Relaxed crystal structures

CsPbPSe4 (Pnma), relaxed in r2SCAN+rVV10:
{"group": "Pnma", "cell": {"a": 18.296, "b": 7.077, "c": 6.719}, "sites": [["Cs", "4c", 0.2115, 0.25, 0.0108], ["Pb", "4c", 0.4797, 0.25, 0.7864], ["P", "4c", 0.4076, 0.25, 0.2787], ["Se", "4c", 0.025, 0.25, 0.1444], ["Se", "4c", 0.3373, 0.25, 0.5436], ["Se", "8d", 0.1141, 0.4989, 0.592]]}

TlPbPS4 (Pnma), relaxed in r2SCAN+rVV10:
{"group": "Pnma", "cell": {"a": 16.623, "b": 6.576, "c": 6.412}, "sites": [["Tl", "4c", 0.2084, 0.25, -0.0169], ["Pb", "4c", 0.4792, 0.25, 0.7854], ["P", "4c", 0.3994, 0.25, 0.2813], ["S", "4c", 0.0212, 0.25, 0.155], ["S", "4c", 0.3314, 0.25, 0.5448], ["S", "8d", 0.1259, 0.5008, 0.6023]]}

Li2PbSnTe3 (Pnma), relaxed in r2SCAN+rVV10:
{"group": "Pnma", "cell": {"a": 9.217, "b": 6.475, "c": 14.013}, "sites": [["Pb", "4c", 0.4242, 0.25, 0.9039], ["Sn", "4c", 0.3502, 0.25, 0.2137], ["Te", "4c", 0.1302, 0.25, 0.0657], ["Te", "4c", 0.6217, 0.25, 0.0895], ["Te", "4c", 0.1712, 0.25, 0.7406], ["Li", "8d", 0.0974, 0.0089, 0.9024]]}

Li2Pb2Te3 (Pnma), relaxed in r2SCAN+rVV10:
{"group": "Pnma", "cell": {"a": 9.216, "b": 6.527, "c": 14.133}, "sites": [["Pb", "4c", 0.4239, 0.25, 0.9037], ["Pb", "4c", 0.3618, 0.25, 0.2206], ["Te", "4c", 0.1268, 0.25, 0.0721], ["Te", "4c", 0.6337, 0.25, 0.0846], ["Te", "4c", 0.1599, 0.25, 0.7498], ["Li", "8d", 0.0983, 0.0144, 0.9135]]}

Ag2PbSnTe3 (Pnma), relaxed in r2SCAN+rVV10:
{"group": "Pnma", "cell": {"a": 9.619, "b": 6.522, "c": 13.645}, "sites": [["Pb", "4c", 0.4152, 0.25, 0.9074], ["Sn", "4c", 0.38, 0.25, 0.23], ["Te", "4c", 0.1605, 0.25, 0.0705], ["Te", "4c", 0.616, 0.25, 0.0904], ["Te", "4c", 0.1648, 0.25, 0.7398], ["Ag", "8d", 0.0393, 0.0351, 0.896]]}

Pb2SiSe4 (Pnma), relaxed in r2SCAN+rVV10:
{"group": "Pnma", "cell": {"a": 17.188, "b": 6.947, "c": 6.519}, "sites": [["Pb", "4c", 0.2001, 0.25, 0.9404], ["Pb", "4c", 0.4898, 0.25, 0.7915], ["Si", "4c", 0.3944, 0.25, 0.311], ["Se", "4c", 0.0273, 0.25, 0.1477], ["Se", "4c", 0.3337, 0.25, 0.614], ["Se", "8d", 0.1393, 0.4942, 0.616]]}

Pb2Cu2Te3 (Pnma), relaxed in r2SCAN+rVV10:
{"group": "Pnma", "cell": {"a": 9.338, "b": 6.495, "c": 13.453}, "sites": [["Pb", "4c", 0.4043, 0.25, 0.9134], ["Pb", "4c", 0.4022, 0.25, 0.2425], ["Te", "4c", 0.1298, 0.25, 0.0801], ["Te", "4c", 0.6452, 0.25, 0.0783], ["Te", "4c", 0.1302, 0.25, 0.7591], ["Cu", "8d", 0.0369, 0.06, 0.9162]]}

PbCu2SnTe3 (Pnma), relaxed in r2SCAN+rVV10:
{"group": "Pnma", "cell": {"a": 9.424, "b": 6.456, "c": 13.186}, "sites": [["Pb", "4c", 0.4056, 0.25, 0.9142], ["Sn", "4c", 0.4069, 0.25, 0.2492], ["Te", "4c", 0.1324, 0.25, 0.0808], ["Te", "4c", 0.6386, 0.25, 0.0848], ["Te", "4c", 0.1333, 0.25, 0.7557], ["Cu", "8d", 0.0356, 0.0584, 0.9137]]}

Pb2HfS4 (Cmce), relaxed in r2SCAN+rVV10:
{"group": "Cmce", "cell": {"a": 6.707, "b": 14.28, "c": 7.271}, "sites": [["Pb", "8f", 0, 0.1416, 0.4576], ["Hf", "4a", 0, 0, 0], ["S", "8e", 0.25, 0.4706, 0.25], ["S", "8f", 0, 0.1734, 0.0802]]}

CaPbCu2Te3 (Pnma), relaxed in r2SCAN+rVV10:
{"group": "Pnma", "cell": {"a": 9.021, "b": 6.343, "c": 13.615}, "sites": [["Pb", "4c", 0.4071, 0.25, 0.9136], ["Ca", "4c", 0.3921, 0.25, 0.238], ["Te", "4c", 0.1264, 0.25, 0.0872], ["Te", "4c", 0.6597, 0.25, 0.0835], ["Te", "4c", 0.1377, 0.25, 0.7595], ["Cu", "8d", 0.0647, 0.052, 0.9218]]}
